Relaxed structures from a DFT study of interstitial H near the interface of orthorhombic HfO2(100) on amorphous SiO2

They can include metastable forms and reference structures, such as a clean host or a free molecule. Learned potentials proposed many of the starting structures, and made any amorphous part.

A periodic cell (HHf100O348Si74, charge -1), relaxed in HSE06:
523
Lattice="11.312 11.2991 0 -11.2096 11.2991 0 0 0 25.829" pbc="T T T"
O -1.611 7.962 0.005
O -0.099 10.207 0.046
O -2.589 17.265 0.005
O -1.531 19.339 0.011
O 2.939 5.951 0.134
O -4.548 12.61 0.114
O -0.022 21.573 0.058
O -6.307 7.68 0.237
O 4.953 7.662 0.219
O 7.259 8.861 0.249
O 6.785 12.358 0.181
O 2.93 17.318 0.15
O 0.358 6.754 0.315
O -4.018 8.906 0.312
O -1.967 13.092 0.309
O 9.341 13.217 0.285
O -5.673 15.772 0.291
O 0.406 18.098 0.332
O -8.782 10.926 0.39
O 2.445 10.909 0.372
O 4.919 15.448 0.438
Hf 2.436 13.134 0.946
Hf -2.157 15.423 0.872
Hf 1.122 16.271 0.948
Hf -2.195 4.12 0.953
Hf 1.095 4.943 0.961
Hf -8.729 13.191 0.977
Hf -7.698 9.318 1.111
Hf 3.558 9.289 1.067
H -7.451 14.67 1.104
Hf -0.007 8.553 1.194
Hf -4.51 10.844 1.193
Hf 0.061 19.911 1.192
Hf 4.678 5.895 1.281
Hf 6.833 10.661 1.295
Hf -5.581 14.132 1.325
Hf 4.666 17.187 1.282
Hf -3.079 7.391 1.399
Hf -0.811 11.88 1.434
Hf 10.514 11.943 1.434
Hf 5.925 14.084 1.362
Hf -2.99 18.728 1.422
O -6.963 12.584 1.75
O -2.579 10.705 1.773
O 8.796 10.745 1.754
O 4.262 12.903 1.784
O -0.352 14.997 1.811
O -0.415 3.697 1.851
O -4.711 6.172 1.87
O 1.854 8.443 1.888
O 1.924 19.722 1.893
O -4.678 17.711 2.027
O -3.611 14.668 2.312
O -5.863 10.031 2.403
O 5.284 10.053 2.378
O 0.975 12.387 2.443
O 7.717 14.615 2.426
O 2.059 14.691 2.429
O 0.978 1.093 2.478
O 1.926 3.42 2.513
O -1.377 7.902 2.545
O -2.411 5.589 2.578
O 3.182 5.58 2.624
O 4.14 7.886 2.641
O -2.369 16.921 2.572
O -1.306 19.231 2.562
O -7.094 7.872 2.651
O -0.3 10.182 2.674
O 6.508 12.301 2.742
O -4.759 12.353 2.715
O 3.27 16.865 2.657
O -0.188 21.508 2.675
O 0.703 6.151 2.948
O 0.773 17.414 2.943
O 7.49 8.787 2.961
O 2.997 10.694 3.021
O 5.345 15.279 3.047
O -5.97 15.362 2.991
O -1.491 1.624 3.124
O -3.75 8.509 3.075
O -8.218 10.584 3.063
O -1.458 12.938 3.098
Hf 0.232 2.836 3.63
Hf -4.231 5.096 3.638
Hf 2.408 7.3 3.592
Hf -6.609 11.775 3.625
Hf 4.626 11.799 3.588
Hf 0.296 14.142 3.578
Hf -4.169 16.406 3.6
Hf 2.475 18.599 3.607
Hf -2.061 9.647 3.706
Hf 9.266 9.698 3.705
Hf 5.643 8.536 3.932
Hf 3.373 4.085 3.989
Hf -1.007 6.29 4.012
Hf -5.609 8.537 3.961
Hf -9.979 10.837 3.978
Hf 1.24 10.835 3.969
Hf -3.306 13.126 3.964
Hf 7.967 13.112 4.022
Hf 3.469 15.352 4.006
Hf -0.947 17.583 4
O -7.725 13.268 4.423
O -0.963 4.241 4.535
O -5.47 6.479 4.49
O 5.807 6.498 4.516
O 1.244 8.757 4.502
O -3.209 11.068 4.519
O 3.538 13.263 4.462
O -0.916 15.525 4.503
O 1.296 20.037 4.505
O 8.099 11.081 4.553
O 0.517 1.284 5.035
O -6.198 10.29 5.03
O 5.057 10.307 4.995
O 0.553 12.588 5.004
O -3.944 14.858 5.009
O -1.682 19.385 5.039
O 2.727 5.813 5.103
O -1.723 8.076 5.056
O 7.323 14.86 5.059
O 2.786 17.1 5.11
O 1.666 3.539 5.236
O -2.836 5.813 5.206
O -7.334 8.041 5.248
O 3.929 8.053 5.233
O -0.601 10.342 5.245
O 1.715 14.834 5.205
O -2.779 17.107 5.191
O -5.07 12.595 5.297
O 6.214 12.594 5.321
O -0.516 21.642 5.254
O 0.165 6.516 5.731
O -4.33 8.796 5.7
O 6.928 8.792 5.665
O 2.452 11.048 5.707
O -8.779 11.054 5.715
O -2.098 13.324 5.739
O -6.569 15.548 5.706
O 4.694 15.542 5.726
O 0.211 17.806 5.723
O 9.19 13.338 5.758
Hf 0.069 8.602 6.246
Hf 2.339 13.091 6.249
Hf 0.123 19.893 6.248
Hf -2.197 4.08 6.283
Hf 4.555 6.32 6.251
Hf 6.827 10.844 6.257
Hf -4.435 10.86 6.262
Hf -8.914 13.097 6.256
Hf -2.146 15.366 6.258
Hf 4.602 17.611 6.264
Hf 1.349 5.118 6.647
Hf -3.176 7.4 6.586
Hf -7.618 9.631 6.601
Hf 3.634 9.636 6.584
Hf -0.9 11.934 6.58
Hf 10.374 11.932 6.599
Hf -5.388 14.173 6.629
Hf 1.403 16.409 6.637
Hf -3.127 18.697 6.57
Hf 5.881 14.165 6.652
O -4.868 6.209 7.115
O 1.91 8.524 7.126
O -4.816 17.513 7.113
O 1.96 19.823 7.131
O -0.37 3.967 7.175
O -2.625 10.792 7.164
O 8.637 10.797 7.169
O -7.099 13.04 7.177
O 4.154 13.039 7.181
O -0.322 15.257 7.153
O 0.832 1.135 7.582
O -1.4 7.935 7.635
O -5.868 10.205 7.641
O 5.385 10.206 7.625
O 0.869 12.438 7.569
O -1.354 19.232 7.625
O 3.136 5.643 7.675
O -3.614 14.731 7.681
O 7.654 14.728 7.709
O 3.186 16.94 7.68
O -2.519 5.667 7.823
O -7.002 7.944 7.848
O 4.26 7.947 7.835
O -0.267 10.178 7.793
O -2.466 16.963 7.809
O -0.215 21.473 7.801
O 1.98 3.378 7.916
O -4.715 12.456 7.939
O 2.028 14.679 7.907
O 6.542 12.456 7.954
O 0.764 6.243 8.345
O -3.76 8.528 8.339
O 7.497 8.537 8.318
O 0.813 17.539 8.334
O -1.522 1.74 8.421
O -8.192 10.776 8.364
O 3.064 10.779 8.355
O -1.478 13.043 8.408
O -5.975 15.243 8.407
O 5.286 15.244 8.419
Hf 2.495 7.402 8.85
Hf 0.181 2.873 8.925
Hf -4.345 5.198 8.89
Hf -2.068 9.7 8.853
Hf 9.191 9.701 8.852
Hf -6.49 11.936 8.926
Hf 4.765 11.935 8.923
Hf 0.229 14.169 8.913
Hf -4.292 16.495 8.876
Hf 2.543 18.698 8.856
Hf -10.042 10.781 9.128
Hf 1.216 10.784 9.12
Hf -1.093 6.398 9.167
Hf -1.044 17.694 9.156
Hf 3.412 4.024 9.32
Hf -5.581 8.671 9.276
Hf 5.679 8.67 9.263
Hf -3.315 13.215 9.316
Hf 7.947 13.216 9.327
Hf 3.46 15.322 9.326
O 1.208 8.734 9.641
O 1.259 20.029 9.646
O -5.587 6.577 9.681
O 5.677 6.578 9.672
O -0.986 4.332 9.819
O -0.934 15.629 9.807
O -3.019 11.218 9.945
O 8.244 11.217 9.949
O -7.692 13.25 9.968
O 3.568 13.252 9.968
O 0.632 1.217 10.086
O 0.683 12.519 10.078
O 2.723 5.814 10.233
O -1.701 8.14 10.219
O -6.116 10.436 10.226
O 5.143 10.432 10.22
O 2.772 17.114 10.238
O -1.65 19.435 10.211
O -0.595 10.343 10.329
O -0.544 21.638 10.333
O -2.883 5.952 10.378
O -3.935 14.998 10.376
O 7.322 15.001 10.39
O -2.832 17.249 10.367
O -7.392 8.169 10.521
O 3.869 8.168 10.508
O 1.597 3.53 10.598
O -5.051 12.752 10.588
O 6.209 12.751 10.597
O 1.647 14.83 10.597
O 6.97 8.919 10.941
O 0.002 6.545 10.999
O -4.294 8.92 10.955
O -6.574 15.59 11.029
O 4.68 15.589 11.037
O 0.051 17.84 10.995
O -2.157 2.202 11.136
O -9.006 10.812 11.099
O 2.257 10.816 11.093
O -2.103 13.5 11.127
Hf 4.446 6.381 11.408
Hf 0.123 8.637 11.409
Hf 4.495 17.68 11.419
Hf 0.17 19.933 11.412
Hf -2.255 4.26 11.471
Hf -9.046 12.848 11.48
Hf 2.215 12.849 11.479
Hf -2.201 15.557 11.461
Hf -4.555 10.928 11.637
Hf 6.706 10.926 11.635
Hf -1.271 11.709 11.646
Hf 9.988 11.707 11.648
Hf 1.231 5.254 11.823
Hf -3.059 7.534 11.82
Hf 1.28 16.553 11.826
Hf -3.009 18.831 11.81
O -4.9 6.334 12.142
Hf -5.319 14.339 12.069
Hf 5.941 14.339 12.077
O -4.847 17.629 12.134
O 1.814 8.213 12.274
Hf -7.929 9.469 12.284
Hf 3.339 9.468 12.267
O 1.858 19.512 12.283
O -0.446 3.981 12.489
O -0.395 15.277 12.489
O 0.28 1.477 12.583
O -2.828 11.049 12.564
O 8.43 11.047 12.566
O 0.332 12.778 12.582
O 3.009 5.788 12.799
O 3.053 17.093 12.806
O -1.391 8.156 12.86
O -0.303 10.288 12.901
O -7.751 12.298 12.929
O 3.513 12.307 12.928
O -1.346 19.454 12.857
O -0.26 21.586 12.906
O -2.501 5.785 12.963
O -6.1 10.354 13.045
O 5.16 10.357 13.038
O -2.449 17.081 12.951
O -6.656 7.711 13.147
O 4.607 7.711 13.133
O -5.135 12.559 13.089
O 6.128 12.56 13.096
O 1.894 3.271 13.227
O 1.95 14.57 13.232
O -3.755 15.085 13.188
O 7.504 15.087 13.196
Si 0.282 2.865 13.381
Si 0.338 14.165 13.384
Si 6.086 7.196 13.542
O -3.986 8.236 13.531
O 7.273 8.236 13.519
Si -5.176 7.199 13.553
O -6.675 14.704 13.551
O 4.59 14.712 13.562
O 0.806 5.831 13.747
Si -6.433 11.809 13.741
Si 4.827 11.809 13.741
O 0.85 17.128 13.751
Si -0.942 9.254 13.988
Si -0.905 20.552 13.99
Si -3.463 5.133 14.117
O 2.729 9.841 14.146
Si -3.409 16.431 14.107
O -8.543 9.84 14.162
Si 3.161 3.495 14.346
Si 2.283 6.104 14.286
Si 2.325 17.407 14.293
Si 3.214 14.799 14.353
O -4.797 5.98 14.597
O -4.743 17.278 14.588
O -0.262 2.678 14.839
O 0.329 8.704 14.802
O -0.191 13.979 14.848
O 0.364 20.006 14.81
O 2.891 4.868 15.142
Si 1.902 8.903 15.144
O -2.067 9.584 15.102
O 9.172 9.578 15.1
O 2.939 16.173 15.147
O 2.554 7.416 15.159
O 2.586 18.718 15.174
Si 1.936 20.206 15.16
O -6.458 11.972 15.369
O 4.802 11.967 15.37
O -8.372 13.632 15.431
O 2.903 13.643 15.448
O -2.525 16.266 15.446
O -2.581 4.966 15.457
O -10.833 11.588 15.943
O 0.436 11.59 15.96
Si -0.226 1.761 16.165
Si -0.18 13.058 16.171
Si -7.135 13.117 16.328
Si 4.143 13.117 16.335
O -1.763 7.331 16.421
O -1.725 18.632 16.424
O -1.738 12.863 16.546
O -6.201 14.449 16.503
O 5.095 14.436 16.509
Si -2.054 8.921 16.593
O 9.537 12.862 16.573
Si -2.027 20.219 16.595
Si -1.872 5.748 16.695
O 1.828 9.508 16.665
Si -1.833 17.047 16.695
O 1.852 20.814 16.682
O -0.475 4.999 17.027
O -0.441 16.295 17.044
Si 0.595 10.446 17.12
Si 0.613 21.756 17.12
O 0.564 2.624 17.276
O 0.59 13.915 17.302
O -3.763 14.358 17.254
O 7.527 14.352 17.296
O -3.48 9.123 17.389
O 7.761 9.121 17.401
O -0.813 9.644 17.365
O -0.792 20.954 17.363
Si -5.214 14.866 17.71
Si 6.07 14.863 17.722
O -7.566 12.681 17.832
O 3.719 12.684 17.844
Si -2.569 13.447 17.795
Si 8.73 13.451 17.834
Si -0.2 3.796 18.089
O -2.649 5.54 18.081
Si -0.187 15.086 18.106
O -5.156 16.433 18.131
O 6.129 16.435 18.126
O -2.627 16.842 18.069
O -10.408 11.314 18.467
O 0.935 11.265 18.477
O -3.197 12.213 18.61
O -1.546 3.078 18.674
O 8.118 12.225 18.67
O -1.545 14.367 18.658
Si -4.184 8.88 18.855
Si 7.051 8.879 18.866
Si -3.939 5.781 18.981
O -5.678 14.019 19.002
O 5.595 14.034 19.021
Si -3.908 17.075 18.984
O -5.794 9.028 19.152
O 5.438 9.024 19.151
O 0.682 4.305 19.312
O 7.286 7.347 19.27
O -3.954 7.351 19.259
Si -6.992 13.134 19.299
Si 4.288 13.137 19.313
O 0.674 15.584 19.35
O 1.252 6.88 19.66
O 1.313 18.147 19.653
O -3.454 9.902 19.869
O 7.759 9.911 19.887
Si 0.34 10.92 19.938
Si -2.784 11.364 19.914
Si 0.384 22.199 19.94
O -1.206 11.257 19.988
Si 8.472 11.35 19.973
O 0.647 20.626 19.976
O 0.54 9.344 20.069
O 10.04 11.17 20.098
O -6.553 11.815 20.091
O 4.739 11.826 20.112
Si 1.181 5.413 20.341
O -7.936 13.956 20.343
O -3.809 5.048 20.407
O -8.159 8.643 20.369
O 3.072 8.682 20.392
O 3.34 13.952 20.36
O -3.757 16.323 20.395
Si 1.19 16.699 20.364
Si 1.609 19.485 20.518
Si 1.535 8.202 20.554
Si -6.56 8.752 20.578
Si 4.678 8.754 20.582
O 2.672 5.105 20.843
O 2.663 16.37 20.897
O -10.206 11.705 21.117
O 1.034 11.749 21.118
O -3.243 12.177 21.197
O -6.114 15.59 21.215
O 5.119 15.656 21.195
O -6.028 7.428 21.343
O 5.204 7.416 21.323
O 8.014 12.175 21.255
Si 3.564 3.894 21.39
Si 3.61 15.19 21.406
O 0.224 5.474 21.65
O -6.214 9.901 21.667
O 5.049 9.896 21.673
Si -6.543 11.468 21.676
Si 4.721 11.463 21.694
Si -4.612 15.873 21.69
Si 6.621 15.91 21.685
O 0.228 16.814 21.663
O 1.106 19.238 22.039
O 1.058 7.906 22.073
O -3.952 14.519 22.248
O 7.258 14.548 22.246
O 3.298 11.72 22.349
O -7.952 11.733 22.355
Si -3.967 12.921 22.394
Si 7.272 12.955 22.42
Si -9.523 11.947 22.545
Si 1.73 11.955 22.545
O -5.476 12.362 22.481
O 5.779 12.355 22.522
O -4.761 5.758 22.829
Si 0.465 6.583 22.815
O -4.694 17.05 22.799
Si 0.502 17.936 22.809
Si -5.774 7.025 22.894
Si 5.486 7 22.868
O 3.307 3.684 22.974
O 3.41 14.957 23.001
O 1.366 2.121 23.122
O 1.433 13.43 23.137
O 4.103 6.676 23.614
O 4.153 18.009 23.643
O -0.897 6.725 23.661
O 6.186 8.204 23.72
O -10.015 10.888 23.673
O 1.22 10.876 23.65
O -3.143 12.543 23.736
O -0.846 18.107 23.668
O 1.633 6.197 23.838
O -5.057 8.215 23.755
O 8.117 12.694 23.776
O 1.678 17.551 23.827
Si 2.463 2.867 24.099
Si 2.551 14.144 24.115
Si 2.852 6.918 24.641
Si 2.882 18.276 24.648
O 3.354 13.038 24.947
O -7.887 13.1 24.934
O 2.669 8.44 25.149
Si -5.367 8.707 25.248
Si 5.885 8.687 25.215
Si 1.136 11.057 25.238
Si -3.249 13.262 25.164
O -3.389 14.834 25.206
O 2.723 19.794 25.159
Si -1.116 6.419 25.255
Si -10.08 11.105 25.257
Si 7.959 13.208 25.274
Si -1.051 17.784 25.261
O 1.801 3.611 25.421
O -0.641 4.784 25.522
O 1.914 14.874 25.472
O -0.561 16.136 25.491
O -6.043 10.143 25.592
O 5.21 10.104 25.604
O 7.454 14.702 25.624
O 0.636 1.272 25.779
O -2.673 5.889 25.803
O 0.628 12.519 25.757
